Relaxed surfaces of Hg2GaCl5 (P2/c)

Miller indices refer to the conventional cell with roughly a = 7.7 Å, b = 5.4 Å, c = 11.1 Å, beta = 112.2°. A slab's termination, or an adsorbate's site, needn't be the most stable one. Unless it was free, the lattice is the bulk crystal's, which may come from another functional.

A (010) slab (20 Cl, 4 Ga and 8 Hg atoms), relaxed in r2SCAN+rVV10:
32
Lattice="7.6836 0 0 3.4669 10.3161 0 0 0 25.0402" pbc="T T F"
Cl 5.832 0.98 6.982
Cl 7.427 4.179 6.982
Cl 8.363 7.737 7.278
Ga 6.629 2.579 8.222
Hg 8.866 5.964 8.921
Hg 7.86 9.51 8.921
Cl 8.21 1.753 9.514
Cl 5.049 3.405 9.514
Cl 6.124 7.048 9.934
Cl 2.918 8.426 9.934
Hg 3.702 0.947 10.648
Hg 1.873 4.211 10.648
Ga 4.521 7.737 11.254
Cl 2.788 2.579 12.268
Cl 3.919 6.021 12.467
Cl 5.123 9.454 12.467
Cl 6.027 0.863 12.573
Cl 7.232 4.295 12.573
Cl 8.363 7.737 12.772
Ga 6.629 2.579 13.786
Hg 9.277 6.105 14.392
Hg 7.448 9.369 14.392
Cl 8.232 1.89 15.106
Cl 5.027 3.268 15.106
Cl 6.102 6.911 15.526
Cl 2.94 8.563 15.526
Hg 3.291 0.806 16.119
Hg 2.284 4.352 16.119
Ga 4.521 7.737 16.818
Cl 2.788 2.579 17.762
Cl 3.723 6.138 18.059
Cl 5.319 9.337 18.059

A (110) slab (30 Cl, 6 Ga and 12 Hg atoms), relaxed in r2SCAN+rVV10:
48
Lattice="9.42 0 0 -3.4394 10.6006 0 0 0 28.2435" pbc="T T F"
Cl -0.158 9.887 7.034
Cl 5.671 9.124 7.78
Cl 0.401 2.017 8.778
Cl 2.294 8.002 8.776
Ga 0.211 8.722 8.79
Cl -1.051 6.936 9.021
Hg 5.502 7.056 9.128
Hg 4.127 10.463 9.126
Hg 4.707 4.926 10.299
Hg 5.914 1.294 10.442
Cl -0.115 10.039 10.549
Ga 0.272 3.118 10.635
Cl 1.53 4.914 10.584
Cl 7.628 3.787 11.033
Cl 4.126 2.754 11.298
Cl 5.707 8.868 11.457
Cl 0.791 1.796 12.306
Cl 2.229 7.989 12.364
Cl -1.273 6.916 13.105
Cl 4.85 5.781 13.227
Ga 6.077 7.598 13.211
Cl 6.581 0.706 13.307
Hg 0.486 9.385 13.41
Hg 1.769 5.879 13.563
Hg 1.058 3.698 14.68
Hg 2.342 0.193 14.833
Cl 5.667 8.871 14.936
Ga 6.171 1.98 15.032
Cl 7.397 3.797 15.017
Cl 4.1 2.662 15.138
Cl 0.598 1.589 15.879
Cl 2.037 7.782 15.937
Cl 6.541 0.709 16.787
Cl -1.298 6.823 16.945
Cl 4.62 5.79 17.21
Ga 2.556 6.459 17.609
Cl 1.298 4.664 17.66
Cl -0.496 10.139 17.695
Hg 6.334 8.283 17.802
Hg 7.541 4.652 17.944
Hg 6.745 2.521 19.116
Hg 4.682 9.715 19.118
Cl 3.879 2.642 19.223
Ga 2.617 0.855 19.454
Cl 0.534 1.576 19.468
Cl 2.427 7.561 19.466
Cl 6.576 0.454 20.463
Cl -0.454 10.292 21.209

A (012) slab (30 Cl, 6 Ga and 12 Hg atoms), relaxed in r2SCAN+rVV10:
48
Lattice="7.6836 0 0 3.4669 15.0072 0 0 0 26.1929" pbc="T T F"
Cl 2.407 1.523 6.952
Cl 3.708 13.941 7.817
Cl 6.789 2.432 7.887
Cl 6.09 6.369 8.016
Ga 0.636 0.991 8.337
Hg 3.514 2.921 8.672
Cl 2.986 7.899 8.935
Hg 9.959 10.09 9.268
Hg 9.258 12.545 9.473
Cl 8.242 14.863 9.482
Ga 6.936 6.838 9.917
Cl 1.459 1.281 10.338
Cl 7.335 8.93 10.34
Cl 8.446 5.36 10.43
Hg 4.301 4.517 10.493
Cl 5.964 12.585 10.828
Cl 5.331 6.504 11.546
Cl 6.075 2.494 11.81
Hg 7.523 14.913 11.841
Cl 3.875 10.071 11.983
Cl 10.47 13.568 11.988
Ga 4.432 12.151 12.326
Cl 3.006 4.046 12.887
Hg 2.099 6.283 13.029
Hg 9.051 8.724 13.163
Cl 8.144 10.961 13.306
Ga 6.719 2.856 13.867
Cl 0.681 1.439 14.205
Cl 7.275 4.936 14.21
Hg 3.628 0.094 14.352
Cl 5.076 12.513 14.383
Cl 5.819 8.503 14.647
Cl 5.186 2.422 15.365
Hg 6.849 10.49 15.7
Cl 2.704 9.647 15.763
Cl 3.815 6.077 15.853
Cl 9.692 13.726 15.855
Ga 4.214 8.169 16.276
Cl 2.909 0.144 16.711
Hg 1.892 2.462 16.72
Hg 1.192 4.917 16.925
Cl 8.164 7.108 17.258
Hg 7.636 12.086 17.521
Ga 10.514 14.016 17.856
Cl 5.061 8.638 18.177
Cl 4.361 12.576 18.306
Cl 7.443 1.066 18.376
Cl 8.744 13.484 19.241

A (21-2) slab (40 Cl, 8 Ga and 16 Hg atoms), relaxed in r2SCAN+rVV10 with the first 32 atoms held:
64
Lattice="10.883 0 0 -2.4477 13.1088 0 0 0 28.9438" pbc="T T F"
Hg 6.222 4.106 12.041
Ga 8.774 0.233 12.276
Cl 3.333 1.07 12.835
Cl 1.902 4.395 12.79
Cl 6.962 1.279 12.921
Cl 0.296 7.833 12.92
Hg 8.878 10.076 12.916
Cl 2.316 10.879 12.897
Cl 10.587 1.229 12.996
Cl 3.921 7.783 12.995
Cl 6.12 11.292 13.019
Hg -0.443 12.095 13
Cl 8.981 4.667 13.126
Cl 7.55 7.993 13.081
Ga 2.109 8.829 13.64
Hg 4.661 4.956 13.875
Hg 6.222 8.637 15.069
Ga 8.774 4.765 15.304
Cl 1.902 8.926 15.818
Hg 0.443 1.498 15.944
Cl 4.763 2.301 15.925
Cl 3.333 5.601 15.863
Cl 6.962 5.81 15.949
Cl 0.296 12.364 15.948
Cl 8.567 2.715 16.047
Hg 2.005 3.517 16.028
Cl -0.296 5.76 16.023
Cl 3.921 12.314 16.023
Cl 7.55 12.524 16.109
Cl 8.981 9.198 16.153
Ga 4.557 0.251 16.668
Hg 4.661 9.487 16.903
Cl 7.565 8.091 7.104
Cl 4.803 9.879 8.372
Ga 6.704 8.687 8.965
Cl 0.975 9.817 9.649
Hg 3.743 11.653 9.711
Cl 0.345 3.307 9.801
Cl 2.427 6.233 9.804
Hg -0.238 7.793 9.882
Cl 7.615 3.727 10.028
Hg 9.138 5.71 10.027
Cl 8.044 10.043 10.015
Cl 8.798 0.145 10.103
Cl 3.941 3.054 10.053
Cl 6.013 7.016 10.136
Ga 2.125 4.238 10.604
Hg 4.82 0.313 10.98
Hg 8.511 0.171 17.964
Ga 8.758 9.355 18.339
Cl 4.533 0.339 18.84
Cl 4.87 6.577 18.808
Cl 2.839 3.55 18.929
Hg 1.745 7.883 18.917
Cl 3.268 9.866 18.916
Cl 6.942 10.539 18.89
Hg 0.238 5.8 19.062
Cl 8.456 7.361 19.14
Cl -0.345 10.286 19.142
Hg 7.14 1.94 19.233
Cl 9.908 3.776 19.295
Ga 4.179 4.906 19.979
Cl 6.08 3.714 20.572
Cl 3.318 5.503 21.84
